Relaxed structures: C2/m In2Ge2O7(110) on R-3m NaErS2(0001)

3 cells of In2Ge2O7(110) on 6 of NaErS2(0001), with [1-1-2] along [1-210]; the film is strained by +2.9% and −4.8% in the plane and +1.1% along its normal. The learned potential PET-MAD placed the film on the substrate, for up to three pairs of terminations. DFT then relaxed up to 6 Å on each side of the interface, with the rest of the substrate held and the rest of the film rigid, and the same atoms of each slab alone.

The interface (18 Er, 24 Ge, 24 In, 18 Na, 84 O and 36 S atoms), relaxed in r2SCAN+rVV10:
204
Lattice="-7.828 0 0 -1.957 -10.1688 0 0 0 56" pbc="T T F"
Na -7.855 -6.795 7.286
Na -1.984 -3.405 7.286
Na -3.941 -0.015 7.286
S -5.878 -7.913 8.652
S -1.956 -7.907 8.706
S -7.835 -4.523 8.652
S -3.913 -4.517 8.706
S -5.87 -1.127 8.706
S -1.964 -1.134 8.652
Er -7.851 -9.05 10.236
Er -3.9 -9.033 10.187
Er -1.98 -5.661 10.236
Er -5.857 -5.643 10.187
Er -7.814 -2.253 10.187
Er -3.937 -2.271 10.236
S -5.854 -10.157 11.738
S -7.811 -6.767 11.738
S -3.934 -6.79 11.742
S -5.891 -3.4 11.742
S -1.94 -3.377 11.738
S -0.02 -0.01 11.742
Na -5.871 -7.909 13.521
Na -1.957 -7.909 13.521
Na -7.828 -4.519 13.521
Na -3.914 -4.519 13.521
Na -5.871 -1.13 13.521
Na -1.957 -1.13 13.521
S -7.828 -9.039 15.297
S -3.914 -9.039 15.297
S -5.871 -5.649 15.297
S -1.957 -5.649 15.297
S -7.828 -2.26 15.297
S -3.914 -2.26 15.297
Er -7.828 -6.779 16.794
Er -3.914 -6.779 16.794
Er -5.871 -3.39 16.794
Er -1.957 -3.39 16.794
Er -3.914 0 16.794
Er 0 0 16.794
S -5.871 -7.909 18.291
S -1.957 -7.909 18.291
S -7.828 -4.519 18.291
S -3.914 -4.519 18.291
S -5.871 -1.13 18.291
S -1.957 -1.13 18.291
Na -7.828 -9.039 20.067
Na -3.914 -9.039 20.067
Na -5.871 -5.649 20.067
Na -1.957 -5.649 20.067
Na -7.828 -2.26 20.067
Na -3.914 -2.26 20.067
S -5.86 -10.168 21.84
S -5.849 -3.401 21.845
S -1.961 -10.133 21.864
S -7.861 -6.781 21.88
S -3.88 -6.783 21.873
S -1.952 -3.397 21.88
Er -5.861 -7.894 23.344
Er -5.886 -1.139 23.324
Er -1.976 -7.908 23.449
Er -3.919 -4.551 23.393
Er -7.79 -4.512 23.383
Er -1.934 -1.113 23.354
S -7.821 -9.056 24.823
S -5.857 -5.661 24.819
S -3.933 -2.279 24.809
S -7.789 -2.225 24.834
S -3.952 -9.034 24.905
S -1.906 -5.63 24.956
Na -4.01 -0.113 26.236
Na -1.928 -3.25 26.251
Na -7.618 -6.932 26.456
O -1.403 -7.27 28.124
O -6.234 -3.938 28.087
O -2.96 -0.502 28.163
O -5.852 -6.96 28.303
O -6.694 -0.064 28.431
O -2.167 -3.417 28.467
In -6.228 -2.029 28.847
In -4.829 -8.685 28.858
In -1.581 -5.368 28.948
Ge -9.204 -8.726 29.128
Ge -6.019 -5.374 29.073
Ge -2.772 -1.923 29.192
O -2.993 -8.729 29.909
O -7.523 -5.343 30.036
O -4.361 -2.078 29.958
O -4.606 -5.162 30.085
O -8.197 -8.292 30.488
O -1.667 -1.448 30.452
O -5.46 -9.036 30.837
O -6.804 -2.281 30.849
O -2.145 -5.719 30.904
Ge -6.996 -8.786 31.641
Ge -3.734 -5.427 31.578
Ge -0.508 -2.002 31.64
In -3.591 -8.95 32.018
In -4.917 -2.152 32.033
In -8.148 -5.581 32.067
O -4.209 -6.864 32.437
O -0.953 -3.47 32.458
O -5.478 -0.089 32.464
O -3.963 -3.999 32.56
O -7.197 -7.4 32.692
O -0.676 -0.594 32.666
O -5.142 -8.994 33.545
O -1.88 -5.604 33.545
O -6.446 -2.215 33.545
O -2.069 -8.492 33.569
O -6.635 -5.103 33.569
O -3.374 -1.713 33.569
In -5.641 -6.934 34.082
In -2.38 -3.544 34.082
In -6.946 -0.154 34.082
Ge -2.271 -7.017 34.487
Ge -6.837 -3.627 34.487
Ge -3.576 -0.238 34.487
O -3.797 -6.839 35.327
O -8.363 -3.449 35.327
O -5.101 -0.059 35.327
O -8.893 -7.097 35.715
O -5.631 -3.707 35.715
O -2.37 -0.318 35.715
O -6.161 -7.385 36.095
O -2.9 -3.996 36.095
O -7.466 -0.606 36.095
Ge -7.685 -7.204 36.94
Ge -4.423 -3.815 36.94
Ge -1.161 -0.425 36.94
In -4.314 -7.29 37.341
In -1.053 -3.901 37.341
In -5.619 -0.511 37.341
O -3.318 -9.119 37.859
O -8.082 -8.621 37.872
O -7.884 -5.729 37.859
O -4.82 -5.231 37.872
O -4.623 -2.34 37.859
O -1.559 -1.842 37.872
O -5.855 -7.381 38.855
O -2.783 -6.879 38.88
O -2.594 -3.991 38.855
O -7.349 -3.489 38.88
O -7.16 -0.602 38.855
O -4.087 -0.1 38.88
In -1.789 -8.71 39.392
In -6.355 -5.32 39.392
In -3.093 -1.931 39.392
Ge -6.246 -8.793 39.797
Ge -2.985 -5.404 39.797
Ge -7.551 -2.014 39.797
O -7.772 -8.615 40.637
O -4.51 -5.225 40.637
O -1.249 -1.836 40.637
O -5.04 -8.873 41.025
O -1.779 -5.484 41.025
O -6.345 -2.094 41.025
O -2.309 -9.162 41.405
O -6.875 -5.772 41.405
O -3.614 -2.382 41.405
Ge -3.832 -8.981 42.25
Ge -8.399 -5.591 42.25
Ge -5.137 -2.202 42.25
In -8.29 -9.067 42.652
In -5.028 -5.677 42.652
In -1.767 -2.288 42.652
O -4.032 -7.506 43.169
O -8.796 -7.008 43.183
O -8.598 -4.116 43.169
O -5.534 -3.618 43.183
O -5.337 -0.727 43.169
O -2.272 -0.229 43.183
O -6.724 -8.616 44.091
O -3.462 -5.226 44.091
O -8.028 -1.837 44.091
O -1.898 -9.141 44.285
O -6.464 -5.751 44.285
O -3.203 -2.362 44.285
In -2.514 -7.056 44.703
In -7.081 -3.667 44.703
In -3.819 -0.277 44.703
Ge -6.92 -7.212 45.114
Ge -3.658 -3.822 45.114
Ge -0.396 -0.432 45.114
O -8.476 -6.91 45.849
O -5.214 -3.52 45.849
O -1.953 -0.131 45.849
O -5.851 -7.685 46.404
O -2.589 -4.296 46.404
O -7.155 -0.906 46.404
O -3.104 -7.239 46.778
O -7.67 -3.85 46.778
O -4.409 -0.46 46.778
Ge -4.676 -7.275 47.634
Ge -1.415 -3.885 47.634
Ge -5.981 -0.496 47.634
In -9.057 -7.24 47.823
In -5.795 -3.851 47.823
In -2.534 -0.461 47.823
O -8.396 -9.124 48.341
O -5.134 -5.735 48.341
O -1.872 -2.345 48.341
O -4.509 -8.72 48.63
O -1.247 -5.33 48.63
O -5.814 -1.941 48.63

The strained slab of C2/m In2Ge2O7(110) alone (24 Ge, 24 In and 84 O atoms), relaxed in r2SCAN+rVV10:
132
Lattice="-7.828 0 0 -1.957 -10.1688 0 0 0 33.6" pbc="T T F"
O -1.617 -7.266 6.545
O -6.183 -3.877 6.545
O -2.921 -0.487 6.545
O -5.55 -6.861 6.843
O -2.288 -3.472 6.843
O -6.855 -0.082 6.843
In -4.891 -8.75 7.345
In -1.63 -5.36 7.345
In -6.196 -1.97 7.345
Ge -9.276 -8.71 7.545
Ge -6.014 -5.32 7.545
Ge -2.753 -1.931 7.545
O -3.023 -8.752 8.396
O -7.59 -5.362 8.396
O -4.328 -1.973 8.396
O -8.117 -8.285 8.785
O -4.856 -4.896 8.785
O -1.594 -1.506 8.785
O -5.484 -9.072 9.311
O -2.222 -5.683 9.311
O -6.789 -2.293 9.311
Ge -7.039 -8.779 10.058
Ge -3.777 -5.389 10.058
Ge -0.515 -2 10.058
In -3.616 -8.94 10.469
In -8.182 -5.55 10.469
In -4.921 -2.161 10.469
O -4.232 -6.854 10.88
O -0.971 -3.464 10.88
O -5.537 -0.075 10.88
O -7.232 -7.375 11.085
O -3.971 -3.986 11.085
O -0.709 -0.596 11.085
O -5.166 -8.982 11.978
O -2.093 -8.481 12.002
O -1.904 -5.593 11.978
O -6.659 -5.091 12.002
O -6.47 -2.203 11.978
O -3.398 -1.701 12.002
In -5.665 -6.922 12.515
In -2.404 -3.532 12.515
In -6.97 -0.143 12.515
Ge -2.295 -7.005 12.92
Ge -6.861 -3.616 12.92
Ge -3.6 -0.226 12.92
O -3.821 -6.827 13.76
O -8.387 -3.437 13.76
O -5.125 -0.048 13.76
O -8.917 -7.085 14.148
O -5.655 -3.696 14.148
O -2.394 -0.306 14.148
O -6.185 -7.374 14.528
O -2.924 -3.984 14.528
O -7.49 -0.594 14.528
Ge -7.709 -7.193 15.373
Ge -4.447 -3.803 15.373
Ge -1.185 -0.413 15.373
In -4.338 -7.279 15.774
In -1.077 -3.889 15.774
In -5.643 -0.499 15.774
O -3.342 -9.107 16.292
O -8.106 -8.609 16.306
O -7.908 -5.718 16.292
O -4.844 -5.22 16.306
O -4.647 -2.328 16.292
O -1.583 -1.83 16.306
O -5.879 -7.369 17.288
O -2.807 -6.867 17.313
O -2.618 -3.98 17.288
O -7.373 -3.478 17.313
O -7.184 -0.59 17.288
O -4.111 -0.088 17.313
In -1.813 -8.698 17.825
In -6.379 -5.309 17.825
In -3.117 -1.919 17.825
Ge -6.27 -8.782 18.23
Ge -3.009 -5.392 18.23
Ge -7.575 -2.003 18.23
O -7.796 -8.603 19.07
O -4.534 -5.214 19.07
O -1.273 -1.824 19.07
O -5.064 -8.862 19.458
O -1.803 -5.472 19.458
O -6.369 -2.083 19.458
O -2.333 -9.15 19.838
O -6.899 -5.761 19.838
O -3.638 -2.371 19.838
Ge -3.856 -8.969 20.683
Ge -8.423 -5.58 20.683
Ge -5.161 -2.19 20.683
In -8.314 -9.055 21.085
In -5.052 -5.666 21.085
In -1.79 -2.276 21.085
O -4.056 -7.494 21.603
O -8.82 -6.996 21.616
O -0.794 -4.104 21.603
O -5.558 -3.607 21.616
O -5.361 -0.715 21.603
O -2.296 -0.217 21.616
O -6.747 -8.604 22.524
O -3.486 -5.215 22.524
O -8.052 -1.825 22.524
O -1.922 -9.13 22.718
O -6.488 -5.74 22.718
O -3.227 -2.35 22.718
In -2.538 -7.045 23.136
In -7.105 -3.655 23.136
In -3.843 -0.265 23.136
Ge -6.944 -7.2 23.548
Ge -3.682 -3.811 23.548
Ge -0.42 -0.421 23.548
O -8.5 -6.898 24.282
O -5.238 -3.509 24.282
O -1.977 -0.119 24.282
O -5.875 -7.674 24.837
O -2.613 -4.284 24.837
O -7.179 -0.894 24.837
O -3.128 -7.228 25.211
O -7.694 -3.838 25.211
O -4.433 -0.449 25.211
Ge -4.7 -7.263 26.067
Ge -1.439 -3.874 26.067
Ge -6.005 -0.484 26.067
In -9.081 -7.229 26.256
In -5.819 -3.839 26.256
In -2.558 -0.449 26.256
O -8.42 -9.113 26.774
O -5.158 -5.723 26.774
O -1.896 -2.333 26.774
O -4.533 -8.708 27.064
O -1.271 -5.319 27.064
O -5.838 -1.929 27.064
